Relaxed structures from a DFT study of HBr adsorbed on bare rutile TiO2(110)

They can include metastable forms and reference structures, such as a clean host or a free molecule. Learned potentials proposed many of the starting structures, and made any amorphous part.

A slab (BrH13O78Ti36), relaxed in r2SCAN+rVV10 with the first 54 atoms held:
128
Lattice="10.9719 0 0 3.3121 10.4601 0 0 0 27" pbc="T T F"
H 0.693 0.504 5
H 3.074 2.247 5
H 5.455 3.991 5
H 7.835 5.734 5
H 10.216 7.477 5
H 12.597 9.221 5
H 6.201 1.511 5.433
O 2.484 1.582 5.391
O 4.865 3.325 5.391
H 8.581 3.255 5.433
H 10.962 4.998 5.433
O 7.245 5.068 5.391
H 2.371 6.741 5.433
O 9.626 6.812 5.391
H 4.751 8.485 5.433
O 12.007 8.555 5.391
H 7.132 10.228 5.433
O 3.415 10.299 5.391
O 6.676 0.872 6.001
O 9.057 2.615 6.001
O 11.438 4.358 6.001
O 2.846 6.102 6.001
O 5.227 7.845 6.001
O 7.608 9.588 6.001
Ti 0 0 7.27
Ti 5.486 0 7.27
O 9.032 0.152 7.27
O 4.321 1.591 7.27
Ti 2.381 1.743 7.27
Ti 7.867 1.743 7.27
O 11.413 1.895 7.27
O 6.701 3.335 7.27
Ti 4.761 3.487 7.27
Ti 10.247 3.487 7.27
O 2.821 3.639 7.27
O 9.082 5.078 7.27
Ti 1.656 5.23 7.27
Ti 7.142 5.23 7.27
O 5.202 5.382 7.27
O 11.463 6.821 7.27
Ti 4.037 6.973 7.27
Ti 9.523 6.973 7.27
O 7.583 7.125 7.27
O 2.871 8.565 7.27
Ti 6.417 8.717 7.27
Ti 11.903 8.717 7.27
O 9.963 8.869 7.27
O 5.252 10.308 7.27
O 6.676 0.872 8.538
O 9.057 2.615 8.538
O 11.438 4.358 8.538
O 2.846 6.102 8.538
O 5.227 7.845 8.538
O 7.608 9.588 8.538
O 0.036 0.001 9.302
O 2.402 1.732 9.319
O 4.765 3.464 9.302
O 7.16 5.222 9.295
O 9.539 6.967 9.305
O 11.921 8.709 9.295
Ti 5.944 4.314 10.418
Ti 13.155 9.596 10.417
O 8.646 0.704 10.539
O 7.124 2.771 10.547
O 9.493 4.517 10.542
O 4.803 5.925 10.539
Ti 8.348 6.08 10.465
O 11.884 6.268 10.542
O 7.191 7.666 10.549
Ti 10.747 7.834 10.465
O 3.292 7.999 10.547
O 9.577 9.413 10.549
Ti 1.268 0.897 10.569
O 4.752 1.023 10.574
O 11.01 2.445 10.556
Ti 3.54 2.56 10.568
Ti 9.075 2.594 10.609
O 2.43 4.196 10.556
Ti 2.873 6.085 10.608
O 5.674 9.733 10.574
Ti 6.692 0.854 10.676
Ti 11.45 4.351 10.69
Ti 5.247 7.833 10.676
Ti 7.629 9.571 10.677
O 4.797 3.49 11.831
O 7.155 5.224 11.836
O 9.54 6.963 11.841
O 11.918 8.712 11.836
O 3.312 10.437 11.83
O 2.396 1.736 11.857
O 6.714 0.858 12.533
O 9.066 2.621 12.516
O 11.425 4.387 12.52
O 2.849 6.103 12.516
O 5.239 7.813 12.533
O 7.639 9.556 12.531
Ti 4.771 3.476 13.62
Ti 7.148 5.222 13.621
Ti 9.549 6.951 13.633
Ti 11.922 8.718 13.622
Ti 3.333 10.457 13.62
O 4.333 1.628 13.907
O 11.419 1.853 13.874
Ti 10.166 3.418 13.89
O 2.872 3.629 13.874
Ti 1.758 5.296 13.889
O 5.225 10.316 13.907
O 9.069 0.101 13.951
Ti 2.398 1.733 14.019
Ti 7.841 1.711 14.004
O 6.693 3.365 13.954
O 9.082 5.1 13.953
O 5.252 5.34 13.951
O 11.454 6.837 13.953
Ti 4.087 6.997 14.004
O 7.636 7.072 13.965
O 2.857 8.59 13.954
Ti 6.451 8.707 14
O 10.01 8.811 13.965
Ti 8.809 10.434 14
O 9.085 2.6 15.049
O 2.864 6.079 15.049
O 6.681 0.857 15.08
O 11.476 4.318 15.109
O 5.251 7.845 15.08
O 7.614 9.592 15.072
H 11.867 3.784 15.822
Br 2.321 1.838 16.454

A slab (BrH13O78Ti36), relaxed in r2SCAN+rVV10 with the first 54 atoms held:
128
Lattice="10.9719 0 0 3.3121 10.4601 0 0 0 27" pbc="T T F"
H 0.693 0.504 5
H 3.074 2.247 5
H 5.455 3.991 5
H 7.835 5.734 5
H 10.216 7.477 5
H 12.597 9.221 5
H 6.201 1.511 5.433
O 2.484 1.582 5.391
O 4.865 3.325 5.391
H 8.581 3.255 5.433
H 10.962 4.998 5.433
O 7.245 5.068 5.391
H 2.371 6.741 5.433
O 9.626 6.812 5.391
H 4.751 8.485 5.433
O 12.007 8.555 5.391
H 7.132 10.228 5.433
O 3.415 10.299 5.391
O 6.676 0.872 6.001
O 9.057 2.615 6.001
O 11.438 4.358 6.001
O 2.846 6.102 6.001
O 5.227 7.845 6.001
O 7.608 9.588 6.001
Ti 0 0 7.27
Ti 5.486 0 7.27
O 9.032 0.152 7.27
O 4.321 1.591 7.27
Ti 2.381 1.743 7.27
Ti 7.867 1.743 7.27
O 11.413 1.895 7.27
O 6.701 3.335 7.27
Ti 4.761 3.487 7.27
Ti 10.247 3.487 7.27
O 2.821 3.639 7.27
O 9.082 5.078 7.27
Ti 1.656 5.23 7.27
Ti 7.142 5.23 7.27
O 5.202 5.382 7.27
O 11.463 6.821 7.27
Ti 4.037 6.973 7.27
Ti 9.523 6.973 7.27
O 7.583 7.125 7.27
O 2.871 8.565 7.27
Ti 6.417 8.717 7.27
Ti 11.903 8.717 7.27
O 9.963 8.869 7.27
O 5.252 10.308 7.27
O 6.676 0.872 8.538
O 9.057 2.615 8.538
O 11.438 4.358 8.538
O 2.846 6.102 8.538
O 5.227 7.845 8.538
O 7.608 9.588 8.538
O 2.384 1.721 9.303
O 4.783 3.473 9.295
O 7.165 5.215 9.306
O 9.545 6.959 9.295
O 11.939 8.719 9.302
O 3.33 10.452 9.319
Ti 3.553 2.586 10.418
Ti 10.761 7.87 10.417
O 2.43 4.187 10.536
Ti 5.959 4.348 10.465
O 4.81 5.917 10.53
Ti 8.359 6.101 10.465
O 7.201 7.669 10.53
O 9.57 9.415 10.535
O 8.63 0.702 10.563
Ti 1.151 0.828 10.568
O 4.736 1.022 10.55
O 11.02 2.452 10.563
O 7.118 2.772 10.561
O 9.503 4.52 10.56
Ti 2.852 6.096 10.608
O 11.891 6.261 10.551
O 3.293 7.99 10.568
Ti 7.618 9.586 10.608
Ti 13.166 9.621 10.569
O 5.684 9.74 10.568
Ti 6.692 0.865 10.676
Ti 9.067 2.609 10.678
Ti 11.45 4.348 10.676
Ti 5.246 7.829 10.691
O 2.41 1.756 11.831
O 4.775 3.48 11.836
O 7.153 5.228 11.841
O 9.538 6.968 11.836
O 11.896 8.702 11.831
O 3.327 10.454 11.858
O 6.675 0.858 12.533
O 9.061 2.621 12.531
O 11.461 4.363 12.533
O 2.88 6.074 12.516
O 5.276 7.79 12.52
O 7.635 9.556 12.516
Ti 2.394 1.726 13.62
Ti 4.776 3.466 13.622
Ti 7.149 5.234 13.634
Ti 9.55 6.962 13.622
Ti 11.928 8.707 13.62
O 9.052 0.094 13.911
O 4.318 1.621 13.945
O 11.474 1.867 13.911
O 11.447 6.842 13.945
Ti 3.967 6.887 13.89
O 2.856 8.554 13.87
Ti 6.532 8.765 13.89
O 5.279 10.329 13.87
Ti 5.546 0.011 14.003
Ti 7.889 1.749 14.001
O 6.689 3.371 13.96
Ti 10.247 3.476 14
O 2.87 3.591 13.959
O 9.063 5.11 13.96
Ti 12.611 5.185 14.003
O 5.245 5.345 13.959
O 7.617 7.082 13.959
O 10.006 8.817 13.959
Ti 3.327 10.452 14.017
O 2.86 6.104 15.049
O 7.612 9.584 15.049
O 6.704 0.867 15.079
O 9.082 2.592 15.073
O 11.446 4.339 15.079
O 5.22 7.867 15.108
H 4.822 8.41 15.812
Br 3.411 10.337 16.455

A slab (BrH13O78Ti36), relaxed in r2SCAN+rVV10 with the first 54 atoms held:
128
Lattice="10.9719 0 0 3.3121 10.4601 0 0 0 27" pbc="T T F"
H 0.693 0.504 5
H 3.074 2.247 5
H 5.455 3.991 5
H 7.835 5.734 5
H 10.216 7.477 5
H 12.597 9.221 5
H 6.201 1.511 5.433
O 2.484 1.582 5.391
O 4.865 3.325 5.391
H 8.581 3.255 5.433
H 10.962 4.998 5.433
O 7.245 5.068 5.391
H 2.371 6.741 5.433
O 9.626 6.812 5.391
H 4.751 8.485 5.433
O 12.007 8.555 5.391
H 7.132 10.228 5.433
O 3.415 10.299 5.391
O 6.676 0.872 6.001
O 9.057 2.615 6.001
O 11.438 4.358 6.001
O 2.846 6.102 6.001
O 5.227 7.845 6.001
O 7.608 9.588 6.001
Ti 0 0 7.27
Ti 5.486 0 7.27
O 9.032 0.152 7.27
O 4.321 1.591 7.27
Ti 2.381 1.743 7.27
Ti 7.867 1.743 7.27
O 11.413 1.895 7.27
O 6.701 3.335 7.27
Ti 4.761 3.487 7.27
Ti 10.247 3.487 7.27
O 2.821 3.639 7.27
O 9.082 5.078 7.27
Ti 1.656 5.23 7.27
Ti 7.142 5.23 7.27
O 5.202 5.382 7.27
O 11.463 6.821 7.27
Ti 4.037 6.973 7.27
Ti 9.523 6.973 7.27
O 7.583 7.125 7.27
O 2.871 8.565 7.27
Ti 6.417 8.717 7.27
Ti 11.903 8.717 7.27
O 9.963 8.869 7.27
O 5.252 10.308 7.27
O 6.676 0.872 8.538
O 9.057 2.615 8.538
O 11.438 4.358 8.538
O 2.846 6.102 8.538
O 5.227 7.845 8.538
O 7.608 9.588 8.538
O 2.397 1.737 9.305
O 4.779 3.478 9.295
O 7.178 5.231 9.302
O 9.544 6.961 9.319
O 11.907 8.693 9.303
O 3.33 10.451 9.295
Ti 6.013 4.364 10.417
Ti 13.087 9.542 10.417
O 8.633 0.694 10.538
Ti 1.208 0.847 10.465
O 4.742 1.038 10.543
O 11.021 2.436 10.548
Ti 3.605 2.604 10.465
O 7.123 2.769 10.548
O 2.434 4.183 10.548
O 4.816 5.933 10.538
O 3.294 8 10.548
O 5.663 9.746 10.542
Ti 6.703 0.853 10.608
O 9.504 4.503 10.575
Ti 8.413 6.124 10.569
O 11.894 6.253 10.575
O 7.18 7.674 10.556
Ti 5.249 7.821 10.608
Ti 10.684 7.787 10.568
O 9.572 9.426 10.556
Ti 9.078 2.601 10.676
Ti 11.46 4.337 10.677
Ti 2.862 6.085 10.675
Ti 7.623 9.58 10.691
O 2.397 1.734 11.841
O 4.775 3.483 11.835
O 7.141 5.207 11.831
O 11.939 8.721 11.831
O 3.324 10.455 11.835
O 9.538 6.967 11.858
O 6.681 0.871 12.516
O 9.071 2.581 12.533
O 11.47 4.324 12.531
O 2.885 6.085 12.533
O 5.237 7.848 12.516
O 7.596 9.615 12.519
Ti 2.407 1.719 13.633
Ti 4.78 3.487 13.622
Ti 7.165 5.224 13.62
Ti 11.915 8.702 13.62
Ti 3.318 10.451 13.621
Ti 5.59 0.064 13.89
O 9.056 5.084 13.906
O 11.476 6.856 13.906
O 7.59 7.082 13.876
Ti 6.336 8.645 13.89
O 10.014 8.857 13.877
O 9.083 0.108 13.953
O 4.313 1.606 13.951
Ti 7.919 1.764 14.004
O 11.467 1.841 13.966
O 6.688 3.359 13.952
Ti 10.282 3.476 14
O 2.869 3.579 13.966
Ti 1.667 5.203 14
O 5.24 5.329 13.953
Ti 4.012 6.939 14.004
Ti 9.539 6.963 14.019
O 2.864 8.594 13.952
O 5.252 10.328 13.951
O 6.695 0.849 15.049
O 5.255 7.829 15.049
O 9.082 2.614 15.079
O 11.445 4.36 15.072
O 2.851 6.086 15.079
O 7.646 9.547 15.107
H 8.035 9.016 15.823
Br 9.465 7.065 16.454

A slab (BrH13O78Ti36), relaxed in r2SCAN+rVV10 with the first 54 atoms held:
128
Lattice="10.9719 0 0 3.3121 10.4601 0 0 0 27" pbc="T T F"
H 0.693 0.504 5
H 3.074 2.247 5
H 5.455 3.991 5
H 7.835 5.734 5
H 10.216 7.477 5
H 12.597 9.221 5
H 6.201 1.511 5.433
O 2.484 1.582 5.391
O 4.865 3.325 5.391
H 8.581 3.255 5.433
H 10.962 4.998 5.433
O 7.245 5.068 5.391
H 2.371 6.741 5.433
O 9.626 6.812 5.391
H 4.751 8.485 5.433
O 12.007 8.555 5.391
H 7.132 10.228 5.433
O 3.415 10.299 5.391
O 6.676 0.872 6.001
O 9.057 2.615 6.001
O 11.438 4.358 6.001
O 2.846 6.102 6.001
O 5.227 7.845 6.001
O 7.608 9.588 6.001
Ti 0 0 7.27
Ti 5.486 0 7.27
O 9.032 0.152 7.27
O 4.321 1.591 7.27
Ti 2.381 1.743 7.27
Ti 7.867 1.743 7.27
O 11.413 1.895 7.27
O 6.701 3.335 7.27
Ti 4.761 3.487 7.27
Ti 10.247 3.487 7.27
O 2.821 3.639 7.27
O 9.082 5.078 7.27
Ti 1.656 5.23 7.27
Ti 7.142 5.23 7.27
O 5.202 5.382 7.27
O 11.463 6.821 7.27
Ti 4.037 6.973 7.27
Ti 9.523 6.973 7.27
O 7.583 7.125 7.27
O 2.871 8.565 7.27
Ti 6.417 8.717 7.27
Ti 11.903 8.717 7.27
O 9.963 8.869 7.27
O 5.252 10.308 7.27
O 6.676 0.872 8.538
O 9.057 2.615 8.538
O 11.438 4.358 8.538
O 2.846 6.102 8.538
O 5.227 7.845 8.538
O 7.608 9.588 8.538
O 0.036 0.002 9.302
O 2.399 1.734 9.319
O 4.764 3.464 9.302
O 7.163 5.216 9.295
O 9.545 6.958 9.305
O 11.925 8.703 9.295
Ti 5.939 4.32 10.418
Ti 13.15 9.601 10.417
O 8.638 0.698 10.535
O 4.81 5.93 10.535
Ti 8.348 6.081 10.465
O 7.19 7.661 10.53
Ti 10.745 7.836 10.465
O 9.582 9.413 10.53
Ti 1.268 0.897 10.569
Ti 6.694 0.861 10.608
O 4.752 1.024 10.568
O 11.011 2.446 10.563
Ti 3.54 2.561 10.568
O 7.117 2.765 10.55
O 2.428 4.196 10.563
O 9.498 4.516 10.56
O 11.883 6.263 10.56
Ti 5.241 7.832 10.608
O 3.3 8.005 10.55
O 5.673 9.733 10.568
Ti 9.077 2.601 10.676
Ti 11.455 4.346 10.677
Ti 2.864 6.086 10.676
Ti 7.631 9.567 10.69
O 4.79 3.501 11.831
O 7.156 5.223 11.835
O 9.533 6.972 11.84
O 11.919 8.711 11.835
O 14.275 10.447 11.831
O 2.396 1.736 11.858
O 6.704 0.839 12.516
O 9.056 2.601 12.533
O 11.442 4.363 12.531
O 2.87 6.106 12.533
O 5.261 7.816 12.516
O 7.657 9.533 12.519
Ti 4.772 3.474 13.62
Ti 7.157 5.209 13.621
Ti 9.53 6.976 13.633
Ti 11.931 8.705 13.622
Ti 3.334 10.455 13.62
Ti 5.601 0.048 13.889
O 4.349 1.613 13.868
O 11.434 1.838 13.912
O 6.698 3.365 13.945
O 2.881 3.61 13.912
O 2.856 8.586 13.944
Ti 6.349 8.63 13.889
O 5.235 10.296 13.868
O 9.074 0.1 13.96
Ti 2.401 1.73 14.017
Ti 7.925 1.756 14.004
Ti 10.271 3.492 14
O 9.069 5.115 13.959
Ti 1.656 5.218 14
O 5.251 5.335 13.96
Ti 4.019 6.931 14.004
O 11.444 6.853 13.959
O 7.625 7.088 13.958
O 9.998 8.825 13.958
O 6.68 0.868 15.049
O 5.241 7.849 15.049
O 9.084 2.611 15.079
O 11.462 4.337 15.072
O 2.854 6.083 15.079
O 7.602 9.608 15.107
H 7.213 10.139 15.824
Br 2.48 1.62 16.453

A slab (BrH13O78Ti36), relaxed in r2SCAN+rVV10 with the first 54 atoms held:
128
Lattice="10.9719 0 0 3.3121 10.4601 0 0 0 27" pbc="T T F"
H 0.693 0.504 5
H 3.074 2.247 5
H 5.455 3.991 5
H 7.835 5.734 5
H 10.216 7.477 5
H 12.597 9.221 5
H 6.201 1.511 5.433
O 2.484 1.582 5.391
O 4.865 3.325 5.391
H 8.581 3.255 5.433
H 10.962 4.998 5.433
O 7.245 5.068 5.391
H 2.371 6.741 5.433
O 9.626 6.812 5.391
H 4.751 8.485 5.433
O 12.007 8.555 5.391
H 7.132 10.228 5.433
O 3.415 10.299 5.391
O 6.676 0.872 6.001
O 9.057 2.615 6.001
O 11.438 4.358 6.001
O 2.846 6.102 6.001
O 5.227 7.845 6.001
O 7.608 9.588 6.001
Ti 0 0 7.27
Ti 5.486 0 7.27
O 9.032 0.152 7.27
O 4.321 1.591 7.27
Ti 2.381 1.743 7.27
Ti 7.867 1.743 7.27
O 11.413 1.895 7.27
O 6.701 3.335 7.27
Ti 4.761 3.487 7.27
Ti 10.247 3.487 7.27
O 2.821 3.639 7.27
O 9.082 5.078 7.27
Ti 1.656 5.23 7.27
Ti 7.142 5.23 7.27
O 5.202 5.382 7.27
O 11.463 6.821 7.27
Ti 4.037 6.973 7.27
Ti 9.523 6.973 7.27
O 7.583 7.125 7.27
O 2.871 8.565 7.27
Ti 6.417 8.717 7.27
Ti 11.903 8.717 7.27
O 9.963 8.869 7.27
O 5.252 10.308 7.27
O 6.676 0.872 8.538
O 9.057 2.615 8.538
O 11.438 4.358 8.538
O 2.846 6.102 8.538
O 5.227 7.845 8.538
O 7.608 9.588 8.538
O 2.384 1.721 9.302
O 4.778 3.479 9.295
O 7.157 5.225 9.305
O 9.54 6.966 9.295
O 11.939 8.719 9.302
O 3.332 10.449 9.319
Ti 3.562 2.572 10.418
Ti 10.773 7.852 10.417
O 4.743 1.028 10.547
O 7.111 2.774 10.542
O 2.422 4.182 10.539
Ti 5.967 4.337 10.465
O 9.503 4.525 10.541
O 4.809 5.924 10.549
Ti 8.364 6.093 10.465
O 11.883 6.257 10.546
O 7.195 7.671 10.549
O 9.577 9.421 10.539
O 8.629 0.702 10.556
Ti 1.158 0.818 10.568
Ti 6.694 0.85 10.608
O 11.02 2.454 10.556
Ti 11.463 4.342 10.608
O 3.293 7.991 10.574
Ti 13.171 9.615 10.569
O 5.683 9.741 10.574
Ti 9.069 2.61 10.69
Ti 2.866 6.091 10.676
Ti 5.247 7.828 10.677
Ti 7.622 9.573 10.676
O 2.416 1.748 11.831
O 4.773 3.482 11.836
O 7.159 5.221 11.841
O 9.536 6.97 11.836
O 11.902 8.694 11.831
O 3.326 10.455 11.858
O 6.685 0.878 12.516
O 9.044 2.644 12.519
O 11.44 4.36 12.516
O 2.858 6.07 12.533
O 5.258 7.814 12.531
O 7.645 9.575 12.533
Ti 2.39 1.731 13.62
Ti 4.766 3.48 13.622
Ti 7.166 5.209 13.634
Ti 9.54 6.976 13.622
Ti 11.925 8.712 13.62
O 9.037 0.111 13.874
Ti 7.784 1.675 13.889
O 11.462 1.886 13.874
Ti 10.348 3.554 13.889
O 2.844 8.573 13.906
O 5.264 10.345 13.907
O 4.312 1.622 13.953
O 6.7 3.357 13.952
O 2.871 3.597 13.952
O 9.072 5.095 13.952
Ti 1.707 5.253 14.004
O 5.254 5.33 13.966
O 11.447 6.847 13.953
Ti 4.069 6.965 14
O 7.628 7.068 13.966
Ti 6.427 8.692 14
O 10 8.818 13.952
Ti 8.773 10.427 14.004
Ti 3.326 10.454 14.019
O 6.703 0.858 15.049
O 11.454 4.337 15.049
O 9.095 2.574 15.107
O 2.869 6.103 15.08
O 5.233 7.849 15.072
O 7.611 9.575 15.08
H 9.485 2.042 15.823
Br 10.914 0.092 16.454
